Relaxed structures from a DFT study of Cd on Al's site in Al (Fm-3m)

They can include metastable forms and reference structures, such as a clean host or a free molecule. Learned potentials proposed many of the starting structures, and made any amorphous part.

A periodic cell (Al215Cd), relaxed in r2SCAN:
216
Lattice="0 11.9864 11.9864 11.9864 0 11.9864 11.9864 11.9864 0" pbc="T T T"
Cd 0 0 0
Al 2.037 2.037 0
Al 4.008 4.008 0
Al 5.993 5.993 0
Al 7.978 7.978 0
Al 9.949 9.949 0
Al 2.037 0 2.037
Al 0 2.037 2.037
Al 4.005 2.004 2.004
Al 2.004 4.005 2.004
Al 5.996 3.998 2
Al 3.998 5.996 2
Al 7.989 5.99 2
Al 5.99 7.989 2
Al 9.983 7.981 2.004
Al 11.986 9.949 2.037
Al 7.981 9.983 2.004
Al 9.949 11.986 2.037
Al 4.008 0 4.008
Al 2.004 2.004 4.005
Al 5.996 2 3.998
Al 0 4.008 4.008
Al 3.999 3.999 3.999
Al 7.991 3.995 3.995
Al 2 5.996 3.998
Al 5.993 5.993 3.998
Al 9.987 5.99 3.998
Al 3.995 7.991 3.995
Al 7.987 7.987 3.999
Al 11.986 7.978 4.008
Al 5.99 9.987 3.998
Al 9.983 9.983 4.005
Al 13.99 9.983 4.005
Al 7.978 11.986 4.008
Al 11.986 11.986 4
Al 9.983 13.99 4.005
Al 5.993 0 5.993
Al 3.998 2 5.996
Al 7.989 2 5.99
Al 2 3.998 5.996
Al 5.993 3.998 5.993
Al 9.987 3.998 5.99
Al 0 5.993 5.993
Al 3.998 5.993 5.993
Al 7.989 5.993 5.993
Al 11.986 5.993 5.993
Al 2 7.989 5.99
Al 5.993 7.989 5.993
Al 9.987 7.989 5.996
Al 13.986 7.989 5.996
Al 3.998 9.987 5.99
Al 7.989 9.987 5.996
Al 11.986 9.988 5.995
Al 15.984 9.987 5.996
Al 5.993 11.986 5.993
Al 9.988 11.986 5.995
Al 13.984 11.986 5.995
Al 7.989 13.986 5.996
Al 11.986 13.984 5.995
Al 9.987 15.984 5.996
Al 7.978 0 7.978
Al 5.99 2 7.989
Al 9.983 2.004 7.981
Al 3.995 3.995 7.991
Al 7.987 3.999 7.987
Al 11.986 4.008 7.978
Al 2 5.99 7.989
Al 5.993 5.993 7.989
Al 9.987 5.996 7.989
Al 13.986 5.996 7.989
Al 0 7.978 7.978
Al 3.999 7.987 7.987
Al 7.991 7.991 7.991
Al 11.986 7.991 7.991
Al 15.982 7.991 7.991
Al 2.004 9.983 7.981
Al 5.996 9.987 7.989
Al 9.989 9.989 7.991
Al 13.984 9.989 7.991
Al 17.977 9.987 7.989
Al 4.008 11.986 7.978
Al 7.991 11.986 7.991
Al 11.986 11.986 7.991
Al 15.982 11.986 7.991
Al 5.996 13.986 7.989
Al 9.989 13.984 7.991
Al 13.984 13.984 7.991
Al 7.991 15.982 7.991
Al 11.986 15.982 7.991
Al 9.987 17.977 7.989
Al 9.949 0 9.949
Al 11.986 2.037 9.949
Al 0 9.949 9.949
Al 2.037 11.986 9.949
Al 7.981 2.004 9.983
Al 5.99 3.998 9.987
Al 9.983 4.005 9.983
Al 13.99 4.005 9.983
Al 3.998 5.99 9.987
Al 7.989 5.996 9.987
Al 11.986 5.995 9.988
Al 15.984 5.996 9.987
Al 2.004 7.981 9.983
Al 5.996 7.989 9.987
Al 9.989 7.991 9.989
Al 13.984 7.991 9.989
Al 17.977 7.989 9.987
Al 4.005 9.983 9.983
Al 7.991 9.989 9.989
Al 11.986 9.989 9.989
Al 15.982 9.989 9.989
Al 19.968 9.983 9.983
Al 5.995 11.986 9.988
Al 9.989 11.986 9.989
Al 13.983 11.986 9.989
Al 17.978 11.986 9.988
Al 4.005 13.99 9.983
Al 7.991 13.984 9.989
Al 11.986 13.983 9.989
Al 15.982 13.984 9.989
Al 5.996 15.984 9.987
Al 9.989 15.982 9.989
Al 13.984 15.982 9.989
Al 7.989 17.977 9.987
Al 11.986 17.978 9.988
Al 9.983 19.968 9.983
Al 9.949 2.037 11.986
Al 7.978 4.008 11.986
Al 11.986 4 11.986
Al 5.993 5.993 11.986
Al 9.988 5.995 11.986
Al 13.984 5.995 11.986
Al 4.008 7.978 11.986
Al 7.991 7.991 11.986
Al 11.986 7.991 11.986
Al 15.982 7.991 11.986
Al 2.037 9.949 11.986
Al 5.995 9.988 11.986
Al 9.989 9.989 11.986
Al 13.983 9.989 11.986
Al 17.978 9.988 11.986
Al 4 11.986 11.986
Al 7.991 11.986 11.986
Al 11.986 11.986 11.986
Al 15.981 11.986 11.986
Al 19.973 11.986 11.986
Al 5.995 13.984 11.986
Al 9.989 13.983 11.986
Al 13.983 13.983 11.986
Al 17.978 13.984 11.986
Al 7.991 15.982 11.986
Al 11.986 15.981 11.986
Al 15.982 15.982 11.986
Al 9.988 17.978 11.986
Al 13.984 17.978 11.986
Al 11.986 19.973 11.986
Al 9.983 4.005 13.99
Al 7.989 5.996 13.986
Al 11.986 5.995 13.984
Al 5.996 7.989 13.986
Al 9.989 7.991 13.984
Al 13.984 7.991 13.984
Al 4.005 9.983 13.99
Al 7.991 9.989 13.984
Al 11.986 9.989 13.983
Al 15.982 9.989 13.984
Al 5.995 11.986 13.984
Al 9.989 11.986 13.983
Al 13.983 11.986 13.983
Al 17.978 11.986 13.984
Al 7.991 13.984 13.984
Al 11.986 13.983 13.983
Al 15.982 13.984 13.984
Al 19.968 13.99 13.99
Al 9.989 15.982 13.984
Al 13.984 15.982 13.984
Al 17.977 15.984 13.986
Al 11.986 17.978 13.984
Al 15.984 17.977 13.986
Al 13.99 19.968 13.99
Al 9.987 5.996 15.984
Al 7.991 7.991 15.982
Al 11.986 7.991 15.982
Al 5.996 9.987 15.984
Al 9.989 9.989 15.982
Al 13.984 9.989 15.982
Al 7.991 11.986 15.982
Al 11.986 11.986 15.981
Al 15.982 11.986 15.982
Al 9.989 13.984 15.982
Al 13.984 13.984 15.982
Al 17.977 13.986 15.984
Al 11.986 15.982 15.982
Al 15.982 15.982 15.982
Al 19.974 15.985 15.985
Al 13.986 17.977 15.984
Al 17.98 17.98 15.984
Al 15.985 19.974 15.985
Al 9.987 7.989 17.977
Al 7.989 9.987 17.977
Al 11.986 9.988 17.978
Al 9.988 11.986 17.978
Al 13.984 11.986 17.978
Al 11.986 13.984 17.978
Al 15.984 13.986 17.977
Al 13.986 15.984 17.977
Al 17.98 15.984 17.98
Al 15.984 17.98 17.98
Al 19.975 17.98 17.98
Al 17.98 19.975 17.98
Al 9.983 9.983 19.968
Al 11.986 11.986 19.973
Al 13.99 13.99 19.968
Al 15.985 15.985 19.974
Al 17.98 17.98 19.975
Al 19.974 19.974 19.974
